Relaxed structures from a DFT study of these cases:
- F on Si's site in CoSi (P213)
- interstitial F in CoSi (P213)
- off-center F on Co's site in CoSi (P213)

They can include metastable forms and reference structures, such as a clean host or a free molecule. Learned potentials proposed many of the starting structures, and made any amorphous part.

A periodic cell (Co108FSi108, net moment 2.1 μB), relaxed in r2SCAN:
217
Lattice="13.1487 0 0 0 13.1487 0 0 0 13.1487" pbc="T T T"
Co 0.646 0.633 0.624
Co 5.047 0.647 0.624
Co 9.384 0.649 0.625
Co 0.639 5.02 0.636
Co 5.028 5.027 0.633
Co 9.405 5.017 0.638
Co 0.632 9.403 0.628
Co 5.019 9.403 0.629
Co 9.381 9.385 0.624
Si 10.203 11.631 0.627
Si 1.513 2.887 0.679
Si 5.904 2.889 0.679
Si 10.271 2.876 0.681
Si 1.503 7.243 0.671
Si 10.262 7.245 0.679
Si 5.888 7.257 0.681
Si 5.901 11.645 0.677
Si 1.551 11.652 0.67
Co 12.386 11.553 1.306
Si 7.261 0.692 1.504
Si 11.615 0.689 1.465
Si 2.952 0.767 1.451
Co 12.51 2.828 1.55
Co 3.771 2.862 1.547
Si 2.882 5.074 1.501
Si 7.261 5.068 1.503
Si 11.642 5.062 1.504
Co 3.749 7.208 1.546
Co 8.118 7.205 1.548
Si 2.875 9.443 1.498
Si 7.247 9.441 1.499
Si 11.6 9.412 1.492
Co 8.107 11.585 1.545
Co 8.128 2.836 1.551
Co 12.506 7.205 1.553
Co 3.786 11.57 1.551
Co 10.324 3.736 2.831
Co 1.565 3.751 2.828
Co 5.947 3.751 2.831
Co 1.579 8.045 2.827
Co 5.93 8.122 2.83
Co 10.29 8.095 2.828
Si 0.629 10.021 2.836
Co 5.95 12.514 2.833
Co 10.261 12.498 2.79
Co 1.854 12.653 2.774
Si 5.091 1.522 2.882
Si 9.44 1.512 2.874
Si 0.733 1.555 2.892
Si 0.683 5.872 2.877
Si 5.071 5.889 2.876
Si 9.444 5.877 2.876
Si 9.424 10.243 2.865
Si 5.072 10.262 2.877
F 0.074 12.088 2.976
Co 11.6 1.571 3.739
Si 3.718 3.717 3.701
Si 8.086 3.698 3.698
Si 12.475 3.709 3.697
Co 7.211 5.93 3.745
Co 11.591 5.918 3.746
Si 12.437 8.037 3.721
Si 3.703 8.072 3.695
Si 8.066 8.068 3.693
Co 2.769 10.344 3.718
Co 7.204 10.31 3.746
Si 3.797 12.451 3.734
Si 8.071 12.46 3.703
Co 2.876 1.611 3.789
Co 7.226 1.555 3.751
Co 2.841 5.923 3.751
Co 11.519 10.223 3.766
Si 12.043 12.582 4.06
Co 9.431 0.62 5.028
Co 5.045 0.654 5.042
Co 0.645 5.023 5.029
Co 5.031 5.028 5.028
Co 9.404 5.018 5.025
Co 0.644 9.402 5.021
Co 5.005 9.407 5.013
Co 9.37 9.37 5.041
Co 0.656 0.675 5.074
Si 1.521 2.893 5.087
Si 5.902 2.886 5.073
Si 10.274 2.883 5.07
Si 1.511 7.247 5.078
Si 10.262 7.244 5.073
Si 5.886 7.258 5.07
Si 10.176 11.543 5.122
Si 5.898 11.639 5.08
Si 1.542 11.663 5.136
Si 2.893 0.7 5.903
Si 7.27 0.688 5.894
Co 8.138 2.828 5.937
Si 2.886 5.071 5.897
Si 7.262 5.067 5.891
Si 11.642 5.069 5.895
Co 3.744 7.216 5.937
Co 8.119 7.208 5.941
Co 12.51 7.207 5.94
Si 7.239 9.44 5.894
Si 11.642 9.429 5.905
Si 2.872 9.453 5.882
Co 3.759 11.593 5.95
Si 11.634 0.773 6.004
Co 3.765 2.846 5.952
Co 12.517 2.855 5.95
Co 8.094 11.591 5.954
Co 12.49 11.602 5.977
Co 5.941 3.749 7.218
Co 10.321 3.745 7.218
Co 1.559 3.755 7.226
Co 1.553 8.129 7.212
Co 5.927 8.125 7.216
Co 10.313 8.115 7.218
Co 1.564 12.522 7.242
Co 5.937 12.514 7.221
Co 10.307 12.497 7.228
Si 0.701 1.526 7.28
Si 5.077 1.513 7.269
Si 9.444 1.507 7.273
Si 0.688 5.892 7.266
Si 5.069 5.891 7.262
Si 9.449 5.884 7.262
Si 0.689 10.27 7.268
Si 5.066 10.268 7.265
Si 9.431 10.252 7.277
Co 2.842 1.56 8.137
Co 7.218 1.555 8.13
Si 3.703 3.705 8.087
Si 8.082 3.7 8.081
Si 12.466 3.712 8.093
Co 2.832 5.941 8.13
Co 7.212 5.933 8.128
Co 11.595 5.935 8.129
Si 3.695 8.083 8.08
Si 8.072 8.073 8.082
Si 12.463 8.076 8.083
Co 2.832 10.32 8.127
Co 7.205 10.312 8.131
Co 11.589 10.313 8.126
Si 3.707 12.467 8.09
Si 8.074 12.462 8.091
Si 12.459 12.467 8.102
Co 11.597 1.571 8.154
Co 0.638 0.646 9.409
Co 5.029 0.643 9.406
Co 9.399 0.642 9.407
Si 5.893 2.883 9.45
Co 0.642 5.027 9.409
Co 5.023 5.026 9.405
Co 9.404 5.022 9.406
Co 0.641 9.402 9.401
Co 5.019 9.403 9.405
Co 9.396 9.393 9.402
Si 10.261 11.636 9.447
Si 1.511 2.884 9.455
Si 10.266 2.884 9.458
Si 1.507 7.262 9.453
Si 5.886 7.258 9.451
Si 10.268 7.253 9.45
Si 1.51 11.642 9.452
Si 5.887 11.642 9.451
Si 2.884 0.689 10.267
Si 7.259 0.689 10.27
Si 11.636 0.691 10.273
Co 3.75 2.838 10.316
Co 8.125 2.835 10.317
Co 12.513 2.837 10.319
Si 2.879 5.073 10.271
Si 7.26 5.069 10.27
Si 11.642 5.069 10.273
Co 3.743 7.216 10.316
Co 8.123 7.21 10.317
Co 12.509 7.208 10.314
Si 2.876 9.45 10.27
Si 7.252 9.445 10.269
Si 11.64 9.437 10.257
Co 3.747 11.594 10.315
Co 8.119 11.592 10.313
Co 12.506 11.59 10.304
Si 0.691 1.513 11.634
Si 5.077 1.513 11.631
Si 9.447 1.511 11.636
Co 5.939 3.749 11.592
Co 10.317 3.748 11.596
Co 1.556 3.75 11.594
Si 0.685 5.889 11.64
Si 5.069 5.892 11.638
Si 9.447 5.886 11.641
Co 1.547 8.127 11.598
Co 5.93 8.125 11.594
Co 10.31 8.12 11.588
Si 0.682 10.274 11.632
Si 5.069 10.272 11.638
Si 9.431 10.256 11.624
Co 1.564 12.514 11.58
Co 5.935 12.511 11.59
Co 10.299 12.507 11.573
Si 12.457 12.48 12.398
Co 2.836 1.57 12.487
Co 7.215 1.559 12.502
Co 11.595 1.565 12.49
Si 3.704 3.711 12.454
Si 8.082 3.7 12.46
Si 12.465 3.7 12.461
Co 2.833 5.936 12.503
Co 7.211 5.932 12.507
Co 11.594 5.931 12.51
Si 3.695 8.078 12.459
Si 8.069 8.07 12.457
Si 12.456 8.069 12.457
Co 2.837 10.315 12.501
Co 7.208 10.314 12.501
Co 11.566 10.275 12.47
Si 3.707 12.468 12.453
Si 8.068 12.466 12.451

A periodic cell (Co107FSi108), relaxed in r2SCAN:
216
Lattice="13.1487 0 0 0 13.1487 0 0 0 13.1487" pbc="T T T"
Co 5.03 0.649 0.624
Co 9.404 0.638 0.636
Si 1.544 3.013 0.645
Co 5.027 5.027 0.636
Co 9.404 5.019 0.639
Co 0.624 5.063 0.641
Co 0.622 9.372 0.64
Co 5.01 9.418 0.645
Co 9.399 9.404 0.637
Si 5.892 2.885 0.677
Si 10.288 2.871 0.693
Si 1.507 7.258 0.686
Si 5.889 7.267 0.683
Si 10.267 7.258 0.684
Si 1.448 11.561 0.661
Si 5.871 11.646 0.683
Si 10.267 11.642 0.682
F 1.383 0.712 1.01
Si 11.689 0.647 1.475
Si 7.26 0.686 1.504
Co 3.735 2.838 1.542
Si 2.882 5.083 1.511
Si 7.261 5.07 1.504
Si 11.633 5.072 1.506
Si 2.866 9.445 1.509
Si 11.632 9.441 1.507
Si 7.254 9.456 1.505
Co 3.681 11.623 1.539
Co 12.515 11.591 1.546
Si 3.005 0.694 1.589
Co 8.13 2.832 1.551
Co 12.54 2.814 1.566
Co 3.745 7.216 1.551
Co 8.125 7.215 1.552
Co 12.501 7.213 1.559
Co 8.122 11.599 1.553
Co 1.537 3.743 2.832
Co 5.933 3.744 2.827
Co 10.321 3.746 2.828
Co 1.547 8.122 2.836
Co 5.933 8.132 2.827
Co 10.31 8.126 2.832
Co 5.923 12.511 2.826
Co 10.315 12.511 2.826
Si 5.089 1.523 2.887
Si 9.456 1.501 2.866
Si 0.679 5.895 2.885
Si 5.07 5.892 2.875
Si 9.445 5.89 2.877
Si 0.678 10.261 2.901
Si 5.055 10.281 2.871
Si 9.446 10.274 2.875
Si 0.639 1.553 3.031
Co 1.521 12.436 2.969
Co 2.82 1.538 3.74
Co 7.218 1.553 3.743
Si 3.692 3.697 3.696
Si 8.08 3.697 3.695
Si 12.445 3.718 3.705
Co 2.828 5.931 3.743
Co 7.21 5.936 3.743
Co 11.587 5.94 3.749
Si 3.699 8.074 3.698
Si 8.075 8.083 3.697
Si 12.455 8.081 3.702
Co 7.205 10.322 3.741
Co 11.586 10.317 3.743
Si 3.688 12.445 3.722
Si 8.076 12.464 3.695
Si 12.465 12.465 3.691
Co 11.579 1.556 3.761
Co 2.847 10.292 3.755
Co 5.019 0.638 5.02
Co 9.399 0.637 5.021
Co 0.636 5.023 5.025
Co 5.02 5.02 5.017
Co 9.402 5.02 5.019
Co 0.634 9.389 5.035
Co 5.019 9.402 5.022
Co 9.399 9.405 5.021
Co 0.632 0.629 5.078
Si 1.514 2.883 5.089
Si 5.891 2.878 5.067
Si 10.265 2.877 5.073
Si 1.505 7.254 5.073
Si 5.889 7.261 5.066
Si 10.267 7.261 5.071
Si 1.502 11.612 5.1
Si 5.887 11.642 5.069
Si 10.268 11.643 5.067
Si 2.88 0.678 5.901
Si 7.26 0.684 5.889
Si 11.632 0.681 5.898
Co 3.744 2.827 5.929
Co 8.126 2.829 5.936
Co 12.507 2.83 5.939
Si 2.878 5.07 5.89
Si 7.261 5.07 5.885
Si 11.639 5.069 5.892
Co 3.747 7.209 5.936
Co 8.125 7.213 5.935
Co 12.505 7.209 5.941
Si 2.881 9.44 5.897
Si 11.636 9.449 5.891
Si 7.258 9.452 5.887
Co 3.747 11.585 5.948
Co 8.125 11.594 5.936
Co 12.501 11.589 5.946
Co 1.553 3.746 7.216
Co 5.941 3.747 7.205
Co 10.318 3.744 7.214
Co 1.552 8.123 7.215
Co 5.937 8.128 7.211
Co 10.314 8.126 7.214
Co 1.556 12.499 7.223
Co 5.94 12.508 7.212
Co 10.315 12.507 7.217
Si 0.686 1.506 7.268
Si 5.072 1.506 7.256
Si 9.449 1.504 7.262
Si 0.683 5.888 7.262
Si 5.073 5.89 7.256
Si 9.45 5.888 7.261
Si 0.68 10.264 7.266
Si 5.072 10.27 7.264
Si 9.449 10.271 7.262
Co 2.836 1.551 8.123
Co 7.216 1.553 8.125
Co 11.592 1.552 8.129
Si 3.702 3.704 8.069
Si 8.084 3.699 8.079
Si 12.462 3.696 8.081
Co 2.832 5.939 8.122
Co 7.216 5.937 8.125
Co 11.592 5.933 8.129
Si 3.7 8.079 8.081
Si 8.08 8.082 8.081
Si 12.458 8.078 8.082
Co 2.831 10.312 8.13
Co 7.213 10.319 8.13
Co 11.59 10.315 8.132
Si 3.7 12.459 8.086
Si 8.081 12.461 8.083
Si 12.459 12.455 8.084
Co 0.64 0.629 9.39
Co 5.03 0.638 9.393
Co 9.407 0.635 9.407
Si 1.509 2.869 9.447
Si 5.903 2.885 9.439
Co 0.638 5.02 9.402
Co 5.033 5.028 9.396
Co 9.409 5.018 9.407
Si 1.504 7.257 9.448
Si 5.893 7.264 9.45
Co 0.633 9.397 9.404
Co 5.022 9.406 9.406
Co 9.404 9.406 9.408
Si 1.504 11.634 9.446
Si 10.275 2.873 9.455
Si 10.271 7.26 9.452
Si 5.89 11.644 9.455
Si 10.278 11.642 9.464
Si 2.885 0.697 10.267
Si 7.264 0.684 10.271
Si 11.649 0.677 10.27
Co 8.135 2.828 10.319
Co 12.512 2.824 10.314
Co 3.767 2.864 10.276
Si 2.883 5.076 10.261
Si 7.269 5.073 10.268
Si 11.646 5.062 10.274
Co 3.748 7.214 10.316
Co 8.13 7.215 10.32
Co 12.506 7.21 10.317
Si 2.875 9.448 10.27
Si 7.261 9.455 10.275
Si 11.64 9.455 10.278
Co 3.74 11.595 10.322
Co 8.129 11.597 10.324
Co 12.514 11.594 10.328
Si 0.674 1.464 11.633
Si 5.083 1.517 11.615
Si 9.46 1.504 11.645
Co 10.333 3.732 11.602
Co 1.552 3.755 11.574
Co 5.953 3.754 11.584
Si 0.682 5.893 11.636
Si 5.077 5.897 11.637
Si 9.454 5.885 11.642
Co 1.551 8.118 11.591
Co 5.936 8.133 11.596
Co 10.316 8.127 11.596
Si 0.676 10.252 11.638
Si 5.065 10.279 11.645
Si 9.458 10.279 11.646
Co 1.539 12.495 11.588
Co 5.932 12.515 11.596
Co 10.339 12.518 11.609
Co 2.884 1.636 12.397
Si 3.73 3.725 12.426
Co 11.63 1.538 12.53
Co 7.217 1.557 12.507
Si 8.09 3.697 12.462
Si 12.483 3.673 12.475
Co 2.834 5.938 12.506
Co 7.216 5.941 12.509
Co 11.593 5.93 12.511
Si 3.699 8.08 12.46
Si 8.079 8.084 12.462
Si 12.453 8.072 12.46
Co 2.834 10.299 12.497
Co 7.208 10.325 12.513
Co 11.599 10.323 12.519
Si 3.659 12.496 12.459
Si 8.08 12.466 12.462
Si 12.539 12.516 12.528

A periodic cell (Co108FSi107, net moment 0.2 μB), relaxed in r2SCAN:
216
Lattice="13.1487 0 0 0 13.1487 0 0 0 13.1487" pbc="T T T"
Co 0.632 0.63 0.631
Co 5.028 0.629 0.621
Co 9.406 0.637 0.635
Co 0.625 5.025 0.631
Co 5.016 5.02 0.639
Co 9.406 5.021 0.638
Co 0.636 9.404 0.638
Co 5.022 9.403 0.637
Co 9.405 9.403 0.638
Si 1.503 2.874 0.677
Si 5.904 2.884 0.687
Si 10.274 2.88 0.683
Si 1.502 7.262 0.679
Si 5.888 7.256 0.694
Si 10.273 7.26 0.686
Si 1.505 11.641 0.682
Si 5.892 11.638 0.682
Si 10.272 11.641 0.685
Si 2.877 0.682 1.496
Si 7.264 0.68 1.501
Si 11.639 0.681 1.503
Co 3.75 2.825 1.495
Si 2.856 5.095 1.478
Si 7.266 5.078 1.505
Si 11.642 5.071 1.509
Si 7.261 9.45 1.506
Si 11.642 9.45 1.506
Si 2.879 9.459 1.503
Co 8.14 2.817 1.554
Co 12.509 2.831 1.551
Co 3.745 7.221 1.558
Co 8.132 7.214 1.557
Co 12.51 7.213 1.553
Co 3.746 11.596 1.551
Co 8.131 11.593 1.552
Co 12.51 11.592 1.553
Co 1.519 3.725 2.836
Co 6.02 3.746 2.821
Co 10.321 3.744 2.832
Co 1.559 8.135 2.817
Co 5.937 8.126 2.826
Co 10.321 8.128 2.83
Co 1.551 12.504 2.829
Co 5.946 12.501 2.827
Co 10.32 12.507 2.83
Si 0.661 1.481 2.872
Si 5.101 1.487 2.852
Si 9.457 1.502 2.878
Si 5.045 5.847 2.903
Si 0.692 5.899 2.883
Si 9.454 5.889 2.88
Si 0.683 10.272 2.879
Si 5.073 10.27 2.874
Si 9.451 10.27 2.877
F 3.466 3.486 3.493
Co 2.817 1.524 3.746
Co 11.592 1.548 3.747
Co 7.223 1.557 3.746
Si 8.099 3.696 3.707
Si 12.449 3.694 3.709
Co 11.596 5.937 3.747
Co 2.825 6.02 3.747
Si 3.709 8.099 3.696
Si 8.081 8.083 3.698
Si 12.464 8.08 3.698
Co 2.831 10.32 3.745
Co 7.216 10.317 3.746
Co 11.594 10.316 3.746
Si 3.704 12.451 3.695
Si 8.084 12.46 3.698
Si 12.459 12.456 3.699
Co 7.218 5.943 3.751
Co 0.628 0.625 5.027
Co 5.007 0.645 5.008
Co 9.402 0.637 5.023
Si 5.849 2.905 5.042
Co 0.641 5.011 5.018
Co 5.043 5.048 5.049
Co 9.409 5.024 5.028
Co 0.638 9.404 5.021
Co 5.028 9.41 5.024
Co 9.406 9.404 5.022
Si 1.476 2.856 5.116
Si 10.267 2.874 5.074
Si 1.505 7.264 5.079
Si 5.892 7.26 5.069
Si 10.274 7.261 5.069
Si 1.507 11.64 5.071
Si 5.891 11.646 5.068
Si 10.27 11.641 5.071
Si 2.879 0.691 5.902
Si 7.253 0.694 5.886
Si 11.635 0.681 5.892
Co 8.125 2.827 5.937
Si 2.902 5.049 5.856
Si 7.26 5.071 5.89
Si 11.643 5.069 5.894
Co 3.752 7.218 5.942
Co 8.133 7.214 5.937
Co 12.514 7.209 5.938
Si 11.643 9.449 5.89
Si 2.879 9.454 5.889
Si 7.263 9.452 5.89
Co 3.745 11.596 5.938
Co 8.127 11.597 5.938
Co 12.507 11.592 5.939
Co 3.743 2.825 6.023
Co 12.494 2.827 5.952
Co 1.557 3.747 7.228
Co 10.316 3.746 7.217
Co 5.943 3.752 7.216
Co 1.558 8.131 7.214
Co 5.937 8.134 7.213
Co 10.321 8.128 7.213
Co 1.552 12.509 7.214
Co 5.937 12.515 7.208
Co 10.316 12.509 7.215
Si 0.676 1.501 7.266
Si 5.078 1.507 7.264
Si 9.449 1.506 7.261
Si 0.693 5.889 7.258
Si 5.071 5.892 7.26
Si 9.451 5.891 7.263
Si 0.686 10.272 7.26
Si 5.069 10.275 7.26
Si 9.451 10.272 7.26
Co 2.815 1.559 8.136
Co 7.213 1.558 8.13
Co 11.591 1.551 8.132
Si 3.697 3.71 8.102
Si 8.083 3.699 8.081
Si 12.458 3.699 8.088
Co 2.827 5.94 8.128
Co 7.214 5.937 8.133
Co 11.596 5.939 8.129
Si 3.699 8.082 8.083
Si 8.081 8.081 8.08
Si 12.465 8.08 8.081
Co 2.829 10.321 8.128
Co 7.213 10.321 8.127
Co 11.595 10.318 8.128
Si 3.698 12.464 8.08
Si 8.079 12.465 8.079
Si 12.461 12.462 8.081
Co 0.638 0.635 9.405
Co 5.021 0.639 9.403
Co 9.404 0.638 9.404
Co 0.637 5.023 9.404
Co 5.025 5.03 9.409
Co 9.405 5.022 9.406
Co 0.638 9.405 9.404
Co 5.022 9.407 9.403
Co 9.404 9.404 9.404
Si 5.89 11.644 9.449
Si 1.503 2.879 9.461
Si 5.89 2.88 9.453
Si 10.27 2.877 9.453
Si 1.506 7.262 9.451
Si 5.891 7.265 9.451
Si 10.272 7.261 9.452
Si 1.506 11.642 9.451
Si 10.271 11.642 9.451
Si 2.88 0.683 10.272
Si 7.261 0.686 10.271
Si 11.641 0.684 10.273
Co 3.747 2.832 10.319
Co 8.129 2.83 10.32
Co 12.508 2.829 10.322
Si 2.875 5.074 10.27
Si 7.262 5.07 10.273
Si 11.641 5.071 10.272
Co 3.747 7.217 10.317
Co 8.128 7.214 10.32
Co 12.51 7.215 10.318
Si 2.878 9.452 10.27
Si 7.261 9.452 10.271
Si 11.642 9.451 10.271
Co 3.746 11.594 10.316
Co 8.128 11.596 10.318
Co 12.51 11.595 10.318
Si 0.683 1.504 11.642
Si 5.073 1.508 11.639
Si 9.451 1.506 11.642
Co 1.553 3.746 11.595
Co 5.941 3.748 11.593
Co 10.318 3.746 11.594
Si 0.682 5.891 11.639
Si 5.071 5.894 11.644
Si 9.45 5.89 11.643
Co 1.552 8.131 11.593
Co 5.939 8.13 11.596
Co 10.319 8.129 11.596
Si 0.685 10.272 11.642
Si 5.071 10.272 11.641
Si 9.451 10.271 11.642
Co 1.553 12.51 11.593
Co 5.94 12.508 11.591
Co 10.319 12.51 11.595
Si 3.7 3.706 12.448
Co 2.832 1.547 12.501
Co 7.214 1.553 12.508
Co 11.594 1.553 12.511
Si 8.083 3.699 12.463
Si 12.461 3.698 12.462
Co 2.828 5.948 12.498
Co 7.211 5.939 12.513
Co 11.592 5.939 12.508
Si 3.699 8.085 12.46
Si 8.08 8.081 12.465
Si 12.463 8.081 12.462
Co 2.83 10.321 12.508
Co 7.215 10.317 12.51
Co 11.596 10.318 12.51
Si 3.698 12.46 12.458
Si 8.081 12.461 12.462
Si 12.461 12.46 12.461

A periodic cell (Co108FSi107, net moment 1.2 μB), relaxed in r2SCAN:
216
Lattice="13.1487 0 0 0 13.1487 0 0 0 13.1487" pbc="T T T"
Co 0.626 0.626 0.626
Co 5.026 0.636 0.628
Co 9.406 0.639 0.636
Co 0.628 5.026 0.636
Co 5.002 5.004 0.647
Co 9.405 5.021 0.639
Co 0.636 9.406 0.639
Co 5.024 9.404 0.637
Co 9.405 9.403 0.639
Si 1.477 2.866 0.657
Si 5.903 2.883 0.695
Si 10.272 2.879 0.683
Si 1.501 7.267 0.676
Si 5.888 7.256 0.695
Si 10.273 7.26 0.686
Si 1.502 11.636 0.68
Si 5.893 11.638 0.681
Si 10.272 11.64 0.684
Si 2.866 0.657 1.477
Si 7.267 0.676 1.501
Si 11.636 0.68 1.502
Co 3.716 2.823 1.548
Si 2.852 5.12 1.482
Si 7.266 5.079 1.507
Si 11.642 5.071 1.51
Si 2.879 9.46 1.502
Si 7.262 9.45 1.506
Si 11.642 9.45 1.506
Co 3.747 11.595 1.547
Co 8.137 2.816 1.56
Co 12.505 2.831 1.552
Co 3.748 7.228 1.556
Co 8.131 7.213 1.559
Co 12.51 7.213 1.553
Co 8.131 11.592 1.552
Co 12.51 11.592 1.554
Co 1.548 3.716 2.823
Co 6.027 3.75 2.829
Co 10.32 3.744 2.832
Co 1.56 8.137 2.816
Co 5.94 8.127 2.828
Co 10.322 8.128 2.831
Co 1.552 12.505 2.831
Co 5.95 12.496 2.828
Co 10.321 12.506 2.83
Si 0.657 1.477 2.866
Si 5.12 1.482 2.852
Si 9.46 1.502 2.879
Si 0.695 5.903 2.883
Si 5.049 5.857 2.905
Si 9.456 5.889 2.88
Si 0.683 10.272 2.879
Si 5.075 10.27 2.874
Si 9.453 10.27 2.877
F 3.497 3.497 3.497
Co 2.823 1.548 3.716
Co 11.595 1.547 3.747
Co 7.228 1.556 3.748
Si 8.104 3.697 3.712
Si 12.448 3.692 3.708
Co 11.598 5.937 3.746
Co 2.829 6.027 3.75
Si 3.712 8.104 3.697
Si 8.084 8.084 3.699
Si 12.465 8.08 3.698
Co 2.832 10.32 3.744
Co 7.217 10.317 3.747
Co 11.595 10.316 3.746
Si 3.708 12.448 3.692
Si 8.087 12.459 3.7
Si 12.461 12.456 3.701
Co 7.218 5.944 3.754
Co 0.636 0.628 5.026
Co 5.004 0.647 5.002
Co 9.404 0.637 5.024
Si 5.857 2.905 5.049
Co 0.647 5.002 5.004
Co 5.049 5.049 5.049
Co 9.412 5.025 5.029
Co 0.639 9.405 5.021
Co 5.029 9.412 5.025
Co 9.407 9.404 5.023
Si 1.482 2.852 5.12
Si 10.27 2.874 5.075
Si 1.507 7.266 5.079
Si 5.894 7.264 5.072
Si 10.276 7.261 5.069
Si 1.51 11.642 5.071
Si 5.893 11.647 5.069
Si 10.271 11.64 5.071
Si 2.883 0.695 5.903
Si 7.256 0.695 5.888
Si 11.638 0.681 5.893
Co 8.127 2.828 5.94
Si 2.905 5.049 5.857
Si 7.264 5.072 5.894
Si 11.647 5.069 5.893
Co 3.754 7.218 5.944
Co 8.135 7.215 5.937
Co 12.517 7.207 5.936
Si 11.644 9.449 5.89
Si 2.88 9.456 5.889
Si 7.265 9.453 5.891
Co 3.746 11.598 5.937
Co 8.128 11.598 5.938
Co 12.509 11.593 5.938
Co 3.75 2.829 6.027
Co 12.496 2.828 5.95
Co 1.556 3.748 7.228
Co 10.317 3.747 7.217
Co 5.944 3.754 7.218
Co 1.559 8.131 7.213
Co 5.937 8.135 7.215
Co 10.321 8.128 7.213
Co 1.553 12.51 7.213
Co 5.936 12.517 7.207
Co 10.317 12.509 7.215
Si 0.676 1.501 7.267
Si 5.079 1.507 7.266
Si 9.45 1.506 7.262
Si 0.695 5.888 7.256
Si 5.072 5.894 7.264
Si 9.453 5.891 7.265
Si 0.686 10.273 7.26
Si 5.069 10.276 7.261
Si 9.452 10.272 7.261
Co 2.816 1.56 8.137
Co 7.213 1.559 8.131
Co 11.592 1.552 8.131
Si 3.697 3.712 8.104
Si 8.084 3.699 8.084
Si 12.459 3.7 8.087
Co 2.828 5.94 8.127
Co 7.215 5.937 8.135
Co 11.598 5.938 8.128
Si 3.699 8.084 8.084
Si 8.081 8.081 8.081
Si 12.465 8.08 8.08
Co 2.831 10.322 8.128
Co 7.213 10.321 8.128
Co 11.596 10.318 8.128
Si 3.698 12.465 8.08
Si 8.08 12.465 8.08
Si 12.461 12.462 8.081
Co 0.639 0.636 9.406
Co 5.021 0.639 9.405
Co 9.403 0.639 9.405
Co 0.637 5.024 9.404
Co 5.025 5.029 9.412
Co 9.404 5.023 9.407
Co 0.639 9.405 9.403
Co 5.023 9.407 9.404
Co 9.404 9.404 9.404
Si 5.89 11.644 9.449
Si 1.502 2.879 9.46
Si 5.889 2.88 9.456
Si 10.27 2.877 9.453
Si 1.506 7.262 9.45
Si 5.891 7.265 9.453
Si 10.272 7.261 9.452
Si 1.506 11.642 9.45
Si 10.27 11.642 9.451
Si 2.879 0.683 10.272
Si 7.26 0.686 10.273
Si 11.64 0.684 10.272
Co 3.744 2.832 10.32
Co 8.128 2.831 10.322
Co 12.506 2.83 10.321
Si 2.874 5.075 10.27
Si 7.261 5.069 10.276
Si 11.64 5.071 10.271
Co 3.747 7.217 10.317
Co 8.128 7.213 10.321
Co 12.509 7.215 10.317
Si 2.877 9.453 10.27
Si 7.261 9.452 10.272
Si 11.642 9.451 10.27
Co 3.746 11.595 10.316
Co 8.128 11.596 10.318
Co 12.509 11.595 10.317
Si 0.68 1.502 11.636
Si 5.071 1.51 11.642
Si 9.45 1.506 11.642
Co 1.547 3.747 11.595
Co 5.937 3.746 11.598
Co 10.316 3.746 11.595
Si 0.681 5.893 11.638
Si 5.069 5.893 11.647
Si 9.449 5.89 11.644
Co 1.552 8.131 11.592
Co 5.938 8.128 11.598
Co 10.318 8.128 11.596
Si 0.684 10.272 11.64
Si 5.071 10.271 11.64
Si 9.451 10.27 11.642
Co 1.554 12.51 11.592
Co 5.938 12.509 11.593
Co 10.317 12.509 11.595
Si 3.692 3.708 12.448
Co 2.831 1.552 12.505
Co 7.213 1.553 12.51
Co 11.592 1.554 12.51
Si 8.08 3.698 12.465
Si 12.456 3.701 12.461
Co 7.207 5.936 12.517
Co 11.593 5.938 12.509
Co 2.828 5.95 12.496
Si 3.7 8.087 12.459
Si 8.08 8.08 12.465
Si 12.462 8.081 12.461
Co 2.83 10.321 12.506
Co 7.215 10.317 12.509
Co 11.595 10.317 12.509
Si 3.701 12.461 12.456
Si 8.081 12.461 12.462
Si 12.458 12.458 12.458
